Relaxed structures from a DFT study of PH3 adsorbed on Ni/Si-terminated NiSi(010) (axes b < a < c)

They can include metastable forms and reference structures, such as a clean host or a free molecule. Learned potentials proposed many of the starting structures, and made any amorphous part.

A slab (H3Ni40PSi40), relaxed in rev-vdW-DF2 with the first 32 atoms held:
84
Lattice="11.2008 0 0 -5.6004 10.3126 0 0 0 22.5" pbc="T T F"
Ni 1.742 0.04 6
Ni 7.342 0.04 6
Si -0.473 0.931 6
Si 5.128 0.931 6
Ni 1.058 2.618 6
Ni 6.659 2.618 6
Si 3.273 3.509 6
Si 8.873 3.509 6
Ni 1.742 5.196 6
Ni 7.343 5.196 6
Si -0.473 6.087 6
Si 5.128 6.087 6
Ni 1.058 7.774 6
Ni 6.659 7.774 6
Si -2.328 8.666 6
Si 3.273 8.666 6
Si 2.328 1.647 7.682
Si 7.928 1.647 7.682
Ni -1.058 2.538 7.682
Ni 4.542 2.538 7.682
Si 0.473 4.225 7.682
Si 6.073 4.225 7.682
Ni -1.742 5.117 7.682
Ni 3.858 5.117 7.682
Si -3.273 6.803 7.682
Si 2.328 6.803 7.682
Ni -1.058 7.695 7.682
Ni 4.542 7.695 7.682
Si 0.473 9.382 7.682
Si 6.073 9.382 7.682
Ni -1.742 10.273 7.682
Ni 3.858 10.273 7.682
Si -0.453 0.945 9.337
Si 3.259 3.523 9.345
Si 8.864 3.517 9.348
Si 5.146 6.087 9.337
Ni 1.051 7.789 9.344
Ni 6.665 7.786 9.344
Si 3.245 8.671 9.338
Ni 1.754 0.048 9.357
Ni 7.337 0.046 9.373
Si 5.139 0.922 9.357
Ni 1.059 2.632 9.356
Ni 6.654 2.629 9.354
Ni 1.738 5.219 9.376
Ni 7.347 5.204 9.356
Si -0.468 6.107 9.351
Si -2.323 8.669 9.359
Si 2.349 1.634 11.042
Si 7.93 1.653 11.04
Ni -1.083 2.549 11.029
Ni 4.533 2.544 11.005
Si 0.466 4.205 11.033
Si 6.058 4.228 11.038
Ni -1.728 5.133 11.02
Ni 3.868 5.139 11.014
Si -3.291 6.797 11.046
Ni 4.532 7.698 10.965
Si 6.061 9.377 11.022
Ni 3.875 10.295 10.99
Si 2.316 6.845 11.083
Ni -1.078 7.691 11.064
Si 0.495 9.312 11.084
Ni -1.711 10.265 11.051
Ni 1.712 0.076 12.576
Ni 7.37 0.062 12.57
Si 5.23 0.941 12.636
Ni 1.067 2.646 12.575
Ni 6.665 2.667 12.585
Ni 1.757 5.212 12.56
Ni 7.323 5.232 12.59
Si -0.351 6.056 12.629
Ni 6.606 7.809 12.582
Si 3.301 8.666 12.643
Si -0.411 0.918 12.659
Si 3.209 3.477 12.657
Si 8.797 3.503 12.675
Si 5.176 6.061 12.669
Si -2.474 8.64 12.653
Ni 1.132 7.811 12.82
P 0.622 8.317 14.905
H -0.561 9.067 15.171
H 1.524 9.106 15.671
H 0.413 7.286 15.869

A slab (H3Ni40PSi40), relaxed in rev-vdW-DF2 with the first 32 atoms held:
84
Lattice="11.2008 0 0 -5.6004 10.3126 0 0 0 22.5" pbc="T T F"
Ni 1.742 0.04 6
Ni 7.342 0.04 6
Si -0.473 0.931 6
Si 5.128 0.931 6
Ni 1.058 2.618 6
Ni 6.659 2.618 6
Si 3.273 3.509 6
Si 8.873 3.509 6
Ni 1.742 5.196 6
Ni 7.343 5.196 6
Si -0.473 6.087 6
Si 5.128 6.087 6
Ni 1.058 7.774 6
Ni 6.659 7.774 6
Si -2.328 8.666 6
Si 3.273 8.666 6
Si 2.328 1.647 7.682
Si 7.928 1.647 7.682
Ni -1.058 2.538 7.682
Ni 4.542 2.538 7.682
Si 0.473 4.225 7.682
Si 6.073 4.225 7.682
Ni -1.742 5.117 7.682
Ni 3.858 5.117 7.682
Si -3.273 6.803 7.682
Si 2.328 6.803 7.682
Ni -1.058 7.695 7.682
Ni 4.542 7.695 7.682
Si 0.473 9.382 7.682
Si 6.073 9.382 7.682
Ni -1.742 10.273 7.682
Ni 3.858 10.273 7.682
Ni 1.755 0.046 9.345
Ni 7.345 0.053 9.342
Si -0.454 0.935 9.338
Si 5.133 0.937 9.344
Ni 6.654 2.628 9.349
Si 3.256 3.513 9.349
Si 5.149 6.096 9.344
Si 3.269 8.681 9.341
Ni 1.052 2.63 9.352
Si 8.868 3.52 9.356
Ni 1.728 5.206 9.402
Ni 7.352 5.207 9.375
Si -0.481 6.103 9.359
Ni 1.052 7.787 9.37
Ni 6.671 7.787 9.358
Si -2.322 8.66 9.365
Si 2.325 1.629 11.04
Si 7.923 1.627 11.033
Ni -1.086 2.526 11.024
Ni 4.511 2.522 11.018
Si 6.039 4.201 11.027
Ni 3.879 5.121 11.008
Si 2.394 6.841 11.018
Ni 4.556 7.719 10.997
Si 0.459 9.396 11.025
Si 6.088 9.396 11.037
Ni -1.731 10.275 11.022
Ni 3.889 10.288 11.006
Si 0.438 4.19 11.053
Ni -1.726 5.129 11.062
Si -3.269 6.816 11.069
Ni -1.088 7.71 11.092
Ni 1.776 5.242 12.498
Ni 7.311 5.208 12.549
Ni 1.135 7.856 12.549
Ni 1.725 0.088 12.609
Ni 7.344 0.06 12.577
Ni 1.057 2.641 12.587
Ni 6.624 2.623 12.568
Si 8.739 3.461 12.632
Si -0.317 6.126 12.613
Si 5.205 6.079 12.645
Ni 6.648 7.831 12.597
Si -0.417 0.908 12.689
Si 5.187 0.877 12.691
Si 3.189 3.482 12.657
Si -2.407 8.689 12.726
Si 3.274 8.678 12.691
P -1.211 5.894 14.762
H -2.568 6.195 15.055
H -1.074 4.597 15.323
H -0.513 6.681 15.721
